Relaxed surfaces of Y3Sb5O12 (I-43m)

Miller indices refer to the conventional cell with roughly a = 10.8 Å. A slab's termination, or an adsorbate's site, needn't be the most stable one. Unless it was free, the lattice is the bulk crystal's, which may come from another functional.

A (211) slab (72 O, 30 Sb and 18 Y atoms), relaxed in r2SCAN with the first 40 atoms held:
120
Lattice="9.3418 0 0 0 15.255 0 0 0 27.5443" pbc="T T F"
Y 4.671 5.721 12.054
Y 4.671 9.534 12.054
Sb 4.468 2.155 12.197
Sb 4.468 13.1 12.197
O 2.512 2.265 12.26
O 2.471 5.363 12.289
O 2.471 9.892 12.289
O 2.512 12.99 12.26
O 7.228 5.501 12.367
O 7.228 9.754 12.367
O 0.736 0 12.714
O 5.626 7.628 12.741
Sb 7.582 7.628 12.868
Sb 7.737 3.698 13.088
O 5.001 3.789 13.14
O 5.001 11.466 13.14
Sb 7.737 11.557 13.088
O 0.378 3.976 13.248
O 0.378 11.279 13.248
Sb 7.987 0 13.441
Sb 1.759 5.473 14.112
Sb 1.759 9.782 14.112
O 4.114 1.526 14.289
Y 1.557 1.907 14.256
Y 1.557 13.348 14.256
O 4.114 13.729 14.289
O 8.699 1.524 14.448
O 8.699 13.731 14.448
O 3.85 6.102 14.476
O 3.85 9.153 14.476
O 2.471 3.838 14.929
O 2.471 11.417 14.929
O 7.228 3.976 15.01
O 7.228 11.279 15.01
O 6.606 0 15.169
O 1.887 0 15.385
Y 4.671 3.814 15.357
Sb 4.813 7.628 15.357
Y 4.671 11.441 15.357
Sb 4.623 0 15.491
O 2.285 0 7.086
Sb 4.24 0 7.43
O 8.672 1.998 7.928
O 8.808 5.471 7.882
O 8.808 9.784 7.882
O 8.672 13.257 7.928
Y 1.411 1.885 8.001
Sb 1.314 5.736 7.992
Sb 1.314 9.519 7.992
Y 1.411 13.37 8.001
O 3.927 1.658 8.494
O 3.927 13.597 8.494
O 1.901 3.918 8.57
O 6.853 7.628 8.609
O 1.901 11.337 8.57
Sb 4.6 3.73 8.763
Sb 4.6 11.525 8.763
Sb 4.934 7.628 8.949
O 6.489 3.488 9.177
O 6.489 11.767 9.177
Sb 7.882 2.132 9.68
Y 7.657 5.748 9.719
Y 7.657 9.507 9.719
Sb 7.882 13.123 9.68
O 5.359 5.885 9.904
O 5.359 9.37 9.904
O 1.171 6.126 9.967
O 1.171 9.129 9.967
O 1.072 1.465 10.075
O 1.072 13.79 10.075
O 8.753 3.745 10.429
O 8.753 11.51 10.429
O 3.971 3.627 10.613
O 3.971 11.628 10.613
Y 1.551 3.816 10.949
O 3.552 7.628 10.946
Y 1.551 11.439 10.949
O 8.108 7.628 10.979
Sb 1.937 0 11.119
Sb 1.615 7.628 11.252
Y 7.766 1.947 16.41
Y 7.766 13.308 16.41
Sb 7.531 5.549 16.58
Sb 7.531 9.706 16.58
O 5.599 5.338 16.691
O 5.599 9.917 16.691
O 0.942 2.061 16.765
O 5.578 2.277 16.807
O 5.578 12.978 16.807
O 0.942 13.194 16.765
O 3.953 7.628 17.102
Sb 1.433 0 17.267
O 8.69 0 17.408
O 8.048 3.855 17.423
O 8.048 11.4 17.423
Sb 1.395 3.914 17.691
Sb 1.395 11.341 17.691
O 3.415 3.591 17.753
O 3.415 11.664 17.753
Sb 1.369 7.628 18.313
Sb 4.745 2.32 18.614
Y 4.518 5.883 18.598
Y 4.518 9.372 18.598
Sb 4.745 12.935 18.614
O 7.418 5.996 18.756
O 7.418 9.259 18.756
O 2.406 6.079 18.929
O 2.406 9.176 18.929
O 7.226 1.605 19.063
O 7.226 13.65 19.063
Sb 8.274 0 19.419
O 0.618 3.373 19.386
O 5.569 3.886 19.432
O 5.569 11.369 19.432
O 0.618 11.882 19.386
Y 7.841 3.846 19.513
Y 7.841 11.409 19.513
O 5.343 7.628 19.578
O 0.129 7.628 19.828
Sb 7.468 7.628 19.983

A (210) slab (120 O, 50 Sb and 30 Y atoms), relaxed in r2SCAN with the first 94 atoms held:
200
Lattice="10.7869 0 0 0 24.1203 0 0 0 29.3921" pbc="T T F"
O 7.126 19.969 11.889
Sb 0 6.187 11.97
O 6.897 8.113 11.991
O 1.503 7.806 12.094
Y 2.697 0 12.284
Y 8.09 0 12.284
Y 5.393 6.03 12.284
Sb 2.346 12.06 12.284
Sb 8.441 12.06 12.284
Y 5.393 18.09 12.284
O 1.503 16.314 12.474
O 6.897 16.007 12.577
Sb 0 17.933 12.598
O 7.126 4.152 12.679
O 1.113 10.614 12.766
O 1.078 22.643 12.75
O 6.471 22.659 12.797
O 9.284 21.898 12.854
O 9.054 10.043 12.956
O 4.281 4.342 13.25
O 4.316 16.371 13.234
O 9.709 16.418 13.219
O 3.89 22.001 13.161
Sb 0 2.098 13.333
Sb 2.615 20.466 13.38
Y 5.393 2.412 13.49
Sb 8.172 8.332 13.527
Sb 2.779 8.552 13.453
Y 0 14.472 13.49
Sb 5.393 14.786 13.647
Sb 8.008 20.539 13.6
O 9.709 0.513 13.746
O 9.674 12.542 13.73
O 4.316 0.466 13.761
O 9.284 19.004 13.819
O 3.661 6.841 14.024
O 3.89 19.106 14.126
O 6.506 6.27 14.214
O 1.078 18.346 14.183
O 6.471 18.362 14.23
O 1.733 12.732 14.301
O 1.503 0.877 14.403
Sb 5.393 23.071 14.382
O 6.897 0.57 14.506
Sb 3.047 4.824 14.696
Sb 7.74 4.824 14.696
Y 0 10.854 14.696
Y 2.697 16.884 14.696
Y 8.09 16.884 14.696
Y 0 22.914 14.696
O 6.897 9.078 14.886
O 1.503 8.771 14.989
Sb 5.393 10.697 15.01
O 1.733 21.036 15.091
O 6.506 3.378 15.178
O 1.078 15.422 15.209
O 6.471 15.407 15.163
O 3.89 14.662 15.266
O 3.661 2.807 15.368
O 9.709 9.135 15.646
O 4.316 9.182 15.631
O 9.284 14.765 15.573
Sb 5.393 18.983 15.745
O 9.674 21.226 15.662
Sb 8.008 13.229 15.792
Sb 2.779 1.096 15.939
Sb 8.172 1.316 15.865
Y 5.393 7.236 15.902
Y 0 19.296 15.902
Sb 2.615 13.303 16.012
O 4.281 5.306 16.142
Sb 0 7.55 16.059
O 3.89 11.768 16.231
O 4.316 17.397 16.158
O 9.709 17.351 16.173
O 9.054 23.725 16.436
O 9.284 11.87 16.538
O 1.078 11.125 16.642
O 6.471 11.11 16.595
O 1.113 23.154 16.626
O 7.126 5.496 16.713
Sb 0 15.835 16.794
O 6.897 17.762 16.816
O 1.503 17.454 16.918
Y 5.393 3.618 17.108
Y 2.697 9.648 17.108
Y 8.09 9.648 17.108
Y 5.393 15.678 17.108
Sb 2.346 21.708 17.108
Sb 8.441 21.708 17.108
O 1.503 1.842 17.298
O 6.897 1.535 17.401
Sb 0 3.461 17.422
O 7.126 13.8 17.503
Sb 10.316 7.808 7.507
O 1.016 6.699 8.121
O 9.109 6.38 8.181
O 4.196 6.563 8.35
Sb 2.641 10.731 8.763
Y 10.624 4.791 8.907
Sb 5.184 5.046 8.883
Sb 2.894 22.917 8.86
O 9.589 2.914 8.951
O 9.769 8.927 9.031
O 3.27 21.03 9.212
O 6.392 20.471 9.346
O 1.547 3.003 9.55
O 6.531 8.967 9.479
O 1.812 9.176 9.566
Y 2.653 7.121 9.752
O 4.201 10.684 9.824
O 0.903 15.391 9.767
Y 10.684 1.447 9.942
Y 7.991 7.467 9.878
Sb 7.729 19.34 10.005
O 1.345 23.321 9.958
Sb 5.528 0.992 10.147
O 1.616 11.846 10.093
Y 0.046 13.382 10.082
O 6.44 5.82 10.204
Sb 2.64 19.44 10.327
O 6.668 23.507 10.282
O 3.243 17.513 10.36
O 4.012 23.419 10.431
O 3.918 4.818 10.47
O 1.164 5.618 10.525
O 6.78 17.687 10.532
O 9.337 5.094 10.801
O 9.661 11.659 10.825
Sb 2.492 15.694 10.829
O 9.655 23.657 10.77
Sb 8.011 3.593 10.897
Y 0.014 9.564 10.913
Y 5.546 21.732 10.946
Sb 5.466 9.475 10.981
Sb 2.544 3.495 11.172
O 4.305 7.829 11.199
Sb 10.718 22.117 11.197
Sb 8.361 16.065 11.283
O 3.84 1.888 11.365
O 9.707 7.701 11.368
O 4.25 19.765 11.368
O 9.114 14.237 11.528
O 9.295 2.219 11.704
O 1.051 1.393 11.844
O 6.487 1.518 11.776
O 1.136 13.581 11.899
O 1.051 8.255 17.548
O 1.136 20.187 17.493
O 6.487 8.131 17.616
O 9.295 7.429 17.689
O 9.114 19.532 17.864
O 9.707 1.947 18.024
O 3.84 7.76 18.027
O 4.25 14.003 18.024
Sb 8.361 17.703 18.109
O 4.305 1.819 18.193
Sb 2.544 6.153 18.221
Sb 10.718 11.652 18.195
Sb 5.466 0.173 18.411
Y 5.546 12.037 18.446
Y 0.014 0.084 18.479
Sb 8.011 6.055 18.495
O 9.337 4.554 18.591
O 9.655 10.112 18.622
Sb 2.492 18.074 18.563
O 9.661 22.109 18.567
O 1.164 4.03 18.867
O 3.918 4.83 18.922
O 6.78 16.081 18.86
O 4.012 10.349 18.961
O 3.243 16.255 19.032
O 6.668 10.261 19.11
Sb 2.64 14.329 19.065
O 6.44 3.828 19.188
Sb 5.528 8.656 19.245
Y 0.046 20.387 19.31
O 1.616 21.923 19.3
Y 10.684 8.201 19.45
O 1.345 10.448 19.434
Sb 7.729 14.429 19.387
Y 7.991 2.181 19.514
Y 2.653 2.527 19.64
O 0.903 18.378 19.626
O 4.201 23.084 19.568
O 1.812 0.472 19.826
O 1.547 6.646 19.842
O 6.531 0.681 19.914
O 6.392 13.297 20.046
O 3.27 12.739 20.18
O 9.769 0.721 20.361
O 9.589 6.735 20.442
Sb 5.184 4.602 20.509
Y 10.624 4.857 20.485
Sb 2.894 10.851 20.532
Sb 2.641 23.037 20.629
O 4.196 3.085 21.043
O 9.109 3.268 21.211
O 1.016 2.949 21.271
Sb 10.316 1.84 21.885

A (211) slab (72 O, 30 Sb and 18 Y atoms), relaxed in r2SCAN with the first 53 atoms held:
120
Lattice="9.3418 0 0 0 15.255 0 0 0 29.1827" pbc="T T F"
Y 1.557 1.907 11.911
Y 1.557 13.348 11.911
O 8.699 2.265 12.146
O 8.74 5.363 12.117
Sb 1.354 5.473 12.054
Sb 1.354 9.782 12.054
O 8.74 9.892 12.117
O 8.699 12.99 12.146
O 4.114 2.126 12.224
O 4.114 13.129 12.224
O 2.512 0 12.598
O 6.963 7.628 12.571
Sb 4.468 0 12.725
Sb 4.623 3.93 12.945
Sb 4.623 11.325 12.945
O 1.887 3.838 12.997
O 1.887 11.417 12.997
O 6.606 3.652 13.105
O 6.606 11.603 13.105
Sb 4.873 7.628 13.298
Sb 7.987 2.155 13.969
Sb 7.987 13.1 13.969
Y 7.785 5.721 14.112
O 1 6.102 14.145
O 1 9.153 14.145
Y 7.785 9.534 14.112
O 0.736 1.526 14.333
O 5.585 6.103 14.305
O 5.585 9.152 14.305
O 0.736 13.729 14.333
O 8.699 3.789 14.786
O 8.699 11.466 14.786
O 4.114 3.652 14.867
O 4.114 11.603 14.867
O 3.492 7.628 15.026
Sb 1.699 0 15.213
Y 1.557 3.814 15.213
O 8.115 7.628 15.242
Y 1.557 11.441 15.213
Sb 1.51 7.628 15.347
Y 4.671 5.721 16.314
Y 4.671 9.534 16.314
Sb 4.468 2.155 16.457
O 2.512 2.265 16.521
O 2.471 5.363 16.549
O 2.471 9.892 16.549
O 2.512 12.99 16.521
Sb 4.468 13.1 16.457
O 7.228 5.501 16.628
O 7.228 9.754 16.628
O 0.736 0 16.975
O 5.626 7.628 17.002
Sb 7.582 7.628 17.129
Sb 7.62 1.908 7.839
O 5.77 2.304 7.754
O 5.77 12.951 7.754
Sb 7.62 13.347 7.839
O 3.594 0 8.582
O 8.51 3.475 8.603
O 8.51 11.78 8.603
Sb 1.659 0 8.733
Sb 1.569 3.646 8.687
Sb 1.569 11.609 8.687
O 3.502 4.07 9.15
O 3.502 11.185 9.15
Y 4.64 1.868 9.541
Y 4.64 13.387 9.541
O 2.087 1.879 9.565
O 2.087 13.376 9.565
O 7.286 1.427 9.794
O 7.286 13.828 9.794
Sb 4.742 5.372 10.132
O 6.722 6.055 10.102
O 6.722 9.2 10.102
Sb 4.742 9.883 10.132
O 5.685 3.708 10.392
O 5.685 11.547 10.392
O 0.945 4.062 10.488
O 0.945 11.193 10.488
O 0.495 0 10.638
O 5 0 10.836
Y 7.851 3.83 10.751
Sb 7.759 7.628 10.767
Y 7.851 11.425 10.751
Sb 7.825 0 11.071
O 5.029 3.815 17.302
O 5.029 11.44 17.302
Sb 7.949 0 17.431
Sb 7.683 3.639 17.38
Sb 7.683 11.616 17.38
O 0.359 4.023 17.513
O 0.359 11.232 17.513
O 8.601 1.574 18.392
Sb 1.675 5.326 18.389
Sb 1.675 9.929 18.389
O 8.601 13.682 18.392
O 4.22 1.559 18.467
O 4.22 13.696 18.467
Y 1.52 1.859 18.676
O 4.158 6.076 18.746
O 4.158 9.179 18.746
Y 1.52 13.396 18.676
O 6.65 0 19.193
O 2.557 3.832 19.214
O 7.115 3.881 19.222
Sb 5.17 7.628 19.201
O 2.557 11.424 19.214
O 7.115 11.374 19.222
Y 4.81 3.561 19.518
Y 4.81 11.694 19.518
O 2.066 0 19.652
Sb 4.707 0 19.849
Y 7.681 1.814 20.45
Y 7.681 13.441 20.45
O 0.582 1.904 20.713
O 0.582 13.351 20.713
O 5.575 2.166 20.848
O 5.575 13.089 20.848
Sb 0.962 0 21.484
O 8.255 0 21.555

A (332) slab (120 O, 50 Sb and 30 Y atoms), relaxed in r2SCAN with the first 72 atoms held:
200
Lattice="15.255 0 0 0 17.8881 0 0 0 26.7991" pbc="T T F"
Sb 7.628 2.563 11.441
Y 3.814 2.439 11.511
Y 11.441 2.439 11.511
Sb 0 2.464 11.651
O 3.838 6.514 11.719
O 11.417 6.514 11.719
O 3.976 15.553 11.79
O 11.279 15.553 11.79
Sb 5.473 17.181 11.861
Sb 9.782 17.181 11.861
Y 1.907 17.075 12.086
Y 13.348 17.075 12.086
O 3.838 0.314 12.222
O 11.417 0.314 12.222
O 2.265 3.893 12.223
O 5.363 3.914 12.179
O 9.892 3.914 12.179
O 12.99 3.893 12.223
O 3.652 9.373 12.25
O 11.603 9.373 12.25
O 5.501 12.951 12.25
O 9.754 12.951 12.25
Sb 7.628 13.505 12.511
Sb 3.698 13.748 12.626
Sb 11.557 13.748 12.626
O 7.628 8.91 12.695
Sb 0 14.14 12.81
O 0 0.03 12.906
O 6.102 6.308 13.155
O 9.153 6.308 13.155
Y 5.721 10.57 13.236
Y 9.534 10.57 13.236
O 1.524 15.255 13.336
O 13.731 15.255 13.336
O 7.628 2.592 13.448
O 1.526 6.169 13.448
O 13.729 6.169 13.448
O 7.628 11.74 13.364
Sb 2.155 10.465 13.46
Sb 13.1 10.465 13.46
Sb 0 7.442 13.741
Y 3.814 7.318 13.811
Y 11.441 7.318 13.811
Sb 7.628 7.343 13.951
O 3.789 11.393 14.019
O 11.466 11.393 14.019
O 3.652 2.543 14.089
O 11.603 2.543 14.089
Sb 2.155 4.171 14.161
Sb 13.1 4.171 14.161
Y 5.721 4.065 14.386
Y 9.534 4.065 14.386
O 3.789 5.193 14.521
O 11.466 5.193 14.521
O 2.265 8.793 14.479
O 5.363 8.772 14.523
O 9.892 8.772 14.523
O 12.99 8.793 14.479
O 3.976 14.252 14.55
O 11.279 14.252 14.55
O 2.126 17.829 14.549
O 13.129 17.829 14.549
Sb 0 0.496 14.811
Sb 3.93 0.739 14.925
Sb 11.325 0.739 14.925
O 0 13.788 14.995
Sb 7.628 1.13 15.11
O 7.628 4.909 15.206
O 1.526 11.186 15.455
O 13.729 11.186 15.455
Y 1.907 15.449 15.535
Y 13.348 15.449 15.535
O 6.389 1.759 6.482
O 9.385 2.304 7.231
Sb 7.558 3.069 7.261
O 3.814 17.248 7.718
Y 5.792 0.452 8.146
Sb 11.401 3.635 8.147
O 7.679 17.102 8.214
Sb 3.652 3.795 8.253
Sb 15.055 4.373 8.389
Sb 2.331 0.393 8.528
O 15.034 6.319 8.503
O 1.899 4.503 8.674
Y 9.177 0.801 8.827
O 9.286 14.45 8.803
O 6.071 14.485 8.767
Sb 13.389 0.774 8.928
O 7.584 11.031 8.927
O 11.608 1.68 8.967
O 3.74 1.857 9.021
O 7.299 1.994 8.952
O 13.024 4.393 9.104
O 1.352 13.947 9.145
O 13.55 14.153 9.161
Sb 15.192 15.313 9.154
Y 3.997 15.454 9.276
Sb 7.657 15.48 9.439
Sb 0.027 8.029 9.536
O 12.253 10.603 9.543
Y 11.331 15.231 9.459
O 3.351 10.713 9.595
O 12.886 16.948 9.631
Y 5.81 12.25 9.746
Y 9.311 12.245 9.708
O 3.805 13.272 9.689
O 10.479 3.939 9.779
O 2.271 16.848 9.849
O 2.144 7.868 9.946
O 11.379 13.067 9.866
O 5.346 17.012 9.93
O 10.066 16.965 9.911
O 4.094 4.392 10.015
Sb 2.183 12.308 10.135
Sb 13.133 12.282 10.149
O 13.222 7.901 10.169
Sb 3.819 8.887 10.321
Sb 11.533 8.896 10.321
Sb 7.62 9.467 10.333
O 15.247 4.084 10.402
O 7.596 13.113 10.624
O 13.684 1.411 10.791
O 1.469 1.453 10.83
Y 1.986 5.673 10.917
Y 13.411 5.755 11.022
O 6.034 10.435 11.008
O 9.232 10.431 10.983
O 9.188 1.262 11.093
O 0.092 6.834 11.107
O 15.153 15.748 11.083
Sb 5.558 5.631 11.27
Sb 9.67 5.632 11.26
O 6.084 1.298 11.377
O 6.045 2.175 15.567
O 9.192 2.212 15.603
O 15.248 7.39 15.73
Sb 5.555 15.497 15.73
Sb 9.698 15.478 15.725
O 9.143 11.03 15.845
O 6.082 11.105 15.796
O 15.251 16.714 15.834
Sb 7.588 12.376 16.083
Y 3.841 12.152 16.191
Y 11.461 12.167 16.201
O 11.384 16.364 16.249
O 11.309 7.289 16.252
O 4.011 7.381 16.311
O 3.863 16.332 16.286
Sb 0.004 11.99 16.44
Sb 5.389 8.969 16.522
Sb 9.783 9.103 16.488
O 5.452 13.702 16.535
O 9.848 13.694 16.538
O 5.457 4.608 16.63
O 9.957 4.623 16.685
Y 13.422 8.941 16.705
Y 1.84 8.973 16.7
O 3.605 1.274 16.817
O 11.676 1.291 16.796
O 2.366 13.714 16.842
O 12.907 13.72 16.841
Sb 11.651 5.467 16.857
O 3.778 10.025 16.886
O 11.471 9.999 16.86
O 7.585 0.772 17.158
Sb 7.3 5.417 17.267
O 15.239 10.011 17.263
Sb 0.035 6.216 17.489
Sb 4.081 5.758 17.593
O 6.175 15.941 17.647
O 9.102 15.944 17.638
Y 5.757 2.35 17.81
Y 9.495 2.492 17.827
O 1.541 15.989 17.938
O 13.725 15.968 17.935
O 13.704 7.179 17.979
Sb 0 17.139 18.041
O 7.575 3.621 18.112
O 1.436 7.348 18.083
O 7.627 12.787 18.128
Sb 12.916 2.248 18.202
Sb 2.384 2.29 18.195
O 5.692 6.351 18.445
Y 3.924 17.169 18.419
Y 11.259 17.194 18.395
O 4.007 12.557 18.554
O 11.278 12.56 18.552
Y 5.689 13.89 18.638
Y 9.579 13.879 18.628
O 11.383 3.264 18.713
Sb 7.611 17.331 18.656
O 3.968 3.188 18.761
Sb 2.461 13.842 18.818
Sb 12.812 13.883 18.819
O 5.71 0.453 18.925
O 9.523 0.541 18.87
O 2.427 0.671 19.202
O 12.768 0.653 19.227
O 3.918 15.134 19.273
O 11.331 15.151 19.253

A (321) slab (96 O, 40 Sb and 24 Y atoms), relaxed in r2SCAN with the first 68 atoms held:
160
Lattice="9.3418 0 0 -3.1139 23.3024 0 0 0 28.5253" pbc="T T F"
O 7.228 12.852 11.891
O 3.492 18.451 11.909
O 2.471 12.823 12.048
O 4.114 0.988 12.136
O 8.699 1.139 12.085
O 1 10.309 12.137
O 5.585 10.459 12.083
O -0.602 22.132 12.102
Sb 1.354 22.108 12.226
Y 7.785 10.403 12.508
O -2.114 15.848 12.468
Y 4.671 16.228 12.508
O 8.74 4.187 12.643
Sb 1.354 4.307 12.601
O 2.471 15.817 12.624
O 0.378 14.183 13.045
Sb 4.873 19.757 13.041
O 1.887 2.524 13.219
Sb 4.623 2.623 13.185
O 6.606 2.32 13.29
O 5.001 14.143 13.256
Sb 1.354 8.539 13.416
Sb -1.604 14.123 13.36
O 6.963 6.325 13.517
O -0.602 8.635 13.499
O 5.585 17.998 13.534
O -2.378 20.306 13.517
O 1 18.118 13.639
Sb 7.987 0.687 13.855
Y 1.557 12.067 13.949
Y -1.557 17.893 13.949
O 0.736 0 14.093
O -0.642 11.672 14.112
Sb 4.873 6.188 14.23
O 4.114 11.793 14.216
Sb 4.623 9.885 14.582
Y 7.785 4.161 14.67
O 1.887 9.965 14.651
Y 1.557 15.812 14.67
Sb -1.415 21.638 14.67
O 1 4.529 14.774
O 6.606 10.128 14.792
O 5.585 4.5 14.931
O 4.114 1.987 15.02
O 8.699 2.137 14.966
O 2.512 13.81 14.985
O 4.114 15.968 15.019
O -0.642 16.119 14.968
Sb 4.468 13.786 15.109
Y 1.557 2.081 15.391
O 1 7.526 15.351
Y 7.785 7.906 15.391
O 5.585 7.494 15.507
O -0.602 19.167 15.526
Sb 1.354 19.287 15.484
O 3.492 5.861 15.928
Sb -1.354 11.435 15.924
O 8.115 5.82 16.139
O 1.887 17.504 16.102
Sb 4.623 17.603 16.067
Sb 1.51 5.8 16.243
O 6.606 17.3 16.173
Sb 4.468 0.216 16.299
O 2.512 0.312 16.382
O -0.642 9.676 16.417
O 0.736 11.984 16.4
O -2.378 21.305 16.4
O 4.114 9.795 16.522
Sb 7.78 1.37 7.809
O 6.07 2.175 7.78
O 1.059 22.956 7.856
Sb -0.852 22.743 8.052
O 8.801 2.721 8.846
Sb 1.68 3.006 8.903
O -0.49 21.124 9.031
Y 1.792 20.826 9.076
O 4.074 21.113 9.188
O -2.448 18.839 9.317
O 2.457 18.819 9.287
O 2.341 1.122 9.413
Y 4.854 1.274 9.365
O 3.679 3.51 9.352
O 7.243 0.714 9.643
Y 4.573 18.853 9.728
O 5.773 11.766 9.756
Sb 7.56 12.575 9.886
Sb 5.337 9.749 10.297
Sb -1.944 17.161 10.268
O -2.723 22.493 10.316
O -0.959 10.924 10.377
O 1.859 22.567 10.422
Sb 4.794 4.589 10.621
O 6.749 5.322 10.636
Sb 1.682 11.328 10.625
O 5.466 16.983 10.598
Sb 4.677 22.297 10.64
O 5.746 2.916 10.75
O 3.454 10.571 10.667
O 1.099 3.169 10.786
O 3.936 14.481 10.77
Y -1.596 20.412 10.838
Y 7.928 2.873 10.95
Sb 2.014 14.648 11.17
O 5.541 20.106 11.274
O 1.05 20.183 11.293
O 6.796 8.371 11.35
Sb 1.516 18.248 11.565
Y 1.552 0.741 11.699
Sb 7.751 6.705 11.682
O -1.271 18.353 11.727
Y 4.71 12.613 11.755
Sb 4.897 21.212 16.706
Y 4.646 3.688 16.788
Sb -1.339 15.763 16.774
Y 1.655 9.613 16.88
O 2.488 3.289 17.142
O 0.868 15.074 17.057
O 7.266 3.497 17.215
O 4.994 1.648 17.521
Sb 7.711 1.435 17.56
Y 4.716 7.527 17.611
O 0.984 19.516 17.581
O 5.54 19.59 17.566
Sb 1.479 13.301 17.729
Y -1.525 19.161 17.662
O 7.187 7.715 17.776
O 2.537 7.824 17.833
O 0.334 1.801 17.872
O -0.602 17.172 17.938
Sb 7.765 5.309 17.977
O 3.915 17.223 17.998
O 5.456 22.596 18.022
O 1.018 22.498 18.117
O 5.718 5.42 18.157
Sb 4.473 10.91 18.229
Y 1.614 17.364 18.199
Y -1.519 22.707 18.366
Sb 7.886 9.356 18.509
O 2.573 10.858 18.453
O 3.463 20.883 18.467
O 0.341 8.761 18.793
Sb 1.718 2.901 18.912
O 5.13 9.243 18.95
Sb 1.507 20.751 19.089
O -0.504 20.75 19.291
O 7.01 1.145 19.435
O 2.515 1.186 19.395
Y 4.501 18.934 19.375
Y 4.722 0.932 19.55
O 4.243 3.365 19.473
O 3.699 6.288 19.517
Sb 1.811 7.397 19.618
O 6.783 18.915 19.721
O 2.153 18.988 19.798
Y 4.477 22.274 20.019
Sb 5.016 5.015 20.072
O -2.605 22.172 20.267
O 2.135 22.147 20.402
Sb -2.322 20.356 21.049
O 4.977 20.368 21.036

A (111) slab (96 O, 40 Sb and 24 Y atoms), relaxed in r2SCAN with the first 68 atoms held:
160
Lattice="15.255 0 0 7.6275 13.2112 0 0 0 26.7758" pbc="T T F"
O 6.102 3.523 11.122
O 9.153 3.523 11.122
O 7.628 6.165 11.122
O 13.729 3.336 11.387
O 16.781 3.336 11.387
O 9.754 10.222 11.387
O 20.756 10.222 11.387
O 11.279 12.865 11.387
O 19.231 12.865 11.387
Sb 2.155 1.244 11.741
Sb 13.1 1.244 11.741
Sb 7.628 10.723 11.741
Y 5.721 1.101 11.943
Y 9.534 1.101 11.943
Y 3.814 4.404 11.943
Y 11.441 4.404 11.943
Sb 15.255 4.538 11.896
Y 5.721 7.707 11.943
Y 9.534 7.707 11.943
Sb 11.557 10.942 11.896
Sb 18.953 10.942 11.896
Sb 7.628 4.404 12.085
Sb 13.1 7.563 12.146
Sb 17.41 7.563 12.146
Sb 15.255 11.296 12.146
O 3.789 2.188 12.273
O 11.466 2.188 12.273
O 7.628 8.836 12.273
O 7.628 1.789 12.898
O 5.363 5.711 12.898
O 9.892 5.711 12.898
O 12.99 5.74 12.858
O 17.52 5.74 12.858
O 11.466 8.38 12.858
O 19.044 8.38 12.858
O 13.731 12.303 12.858
O 16.779 12.303 12.858
O 15.255 4.217 13.878
O 11.279 11.103 13.878
O 19.231 11.103 13.878
O 13.729 7.927 14.236
O 16.781 7.927 14.236
O 15.255 10.569 14.236
O 5.501 1.415 14.5
O 9.754 1.415 14.5
O 3.976 4.057 14.5
O 11.279 4.057 14.5
O 6.102 7.74 14.5
O 9.153 7.74 14.5
Sb 7.628 1.916 14.855
Sb 5.473 5.648 14.855
Sb 9.782 5.648 14.855
Sb 3.698 2.135 15.01
Sb 11.557 2.135 15.01
Sb 7.628 8.942 15.01
Y 13.348 5.505 15.057
Y 17.162 5.505 15.057
Y 11.441 8.807 15.057
Y 19.069 8.807 15.057
Y 13.348 12.11 15.057
Y 17.162 12.11 15.057
Sb 15.255 8.807 15.199
Sb 15.255 2.488 15.26
Sb 9.782 11.967 15.26
Sb 20.728 11.967 15.26
O 7.628 0.028 15.387
O 3.838 6.591 15.387
O 11.417 6.591 15.387
O 3.702 2.137 7.793
O 11.553 2.137 7.793
O 7.628 8.936 7.793
O 15.255 1.838 8.174
O 9.219 12.292 8.174
O 21.291 12.292 8.174
O 13.414 6.007 8.289
O 17.096 6.007 8.289
O 11.909 8.613 8.289
O 18.601 8.613 8.289
O 13.75 11.802 8.289
O 16.76 11.802 8.289
Sb 11.563 6.676 8.719
Sb 18.947 6.676 8.719
Sb 15.255 13.071 8.719
Y 3.656 0.048 8.778
Y 11.599 0.048 8.778
Y 1.87 3.142 8.778
Y 13.385 3.142 8.778
Y 5.841 10.021 8.778
Y 9.414 10.021 8.778
Sb 5.234 3.022 8.855
Sb 10.021 3.022 8.855
Sb 7.628 7.168 8.855
Sb 0 0 9.001
O 15.255 4.381 9.115
Sb 15.255 6.303 9.115
Sb 13.086 10.06 9.115
Sb 17.424 10.06 9.115
O 11.421 11.021 9.115
O 19.089 11.021 9.115
O 5.373 1.221 9.706
O 9.882 1.221 9.706
O 3.744 4.043 9.706
O 11.511 4.043 9.706
O 5.998 7.947 9.706
O 9.257 7.947 9.706
O 2.254 1.301 9.833
O 13.001 1.301 9.833
O 7.628 10.608 9.833
O 11.684 6.746 10.709
O 18.826 6.746 10.709
O 15.255 12.931 10.709
O 13.7 3.505 15.944
O 16.81 3.505 15.944
O 9.886 10.112 15.944
O 20.624 10.112 15.944
O 11.441 12.805 15.944
O 19.069 12.805 15.944
O 15.255 6.157 16.033
O 12.959 10.133 16.033
O 17.551 10.133 16.033
O 4.035 2.33 16.948
O 11.22 2.33 16.948
O 7.628 8.552 16.948
O 15.255 1.774 17.234
O 9.164 12.324 17.234
O 21.346 12.324 17.234
O 13.109 5.872 17.539
O 17.401 5.872 17.539
O 11.64 8.417 17.539
O 18.87 8.417 17.539
O 13.785 12.134 17.539
O 16.725 12.134 17.539
Sb 7.628 0.179 17.785
Sb 3.969 6.516 17.785
Sb 11.286 6.516 17.785
Sb 15.255 6.24 18.01
Sb 13.032 10.091 18.01
Sb 17.478 10.091 18.01
Y 3.692 0.062 18.173
Y 11.563 0.062 18.173
Y 1.899 3.166 18.173
Y 13.356 3.166 18.173
Y 5.835 9.983 18.173
Y 9.42 9.983 18.173
Sb 0 0 18.36
Sb 5.338 3.082 18.362
Sb 9.918 3.082 18.362
Sb 7.628 7.048 18.362
O 15.255 4.385 18.6
O 11.425 11.019 18.6
O 19.085 11.019 18.6
O 2.165 1.25 18.945
O 13.09 1.25 18.945
O 7.628 10.711 18.945
O 5.377 1.286 19.049
O 9.878 1.286 19.049
O 3.803 4.014 19.049
O 11.452 4.014 19.049
O 6.053 7.911 19.049
O 9.202 7.911 19.049
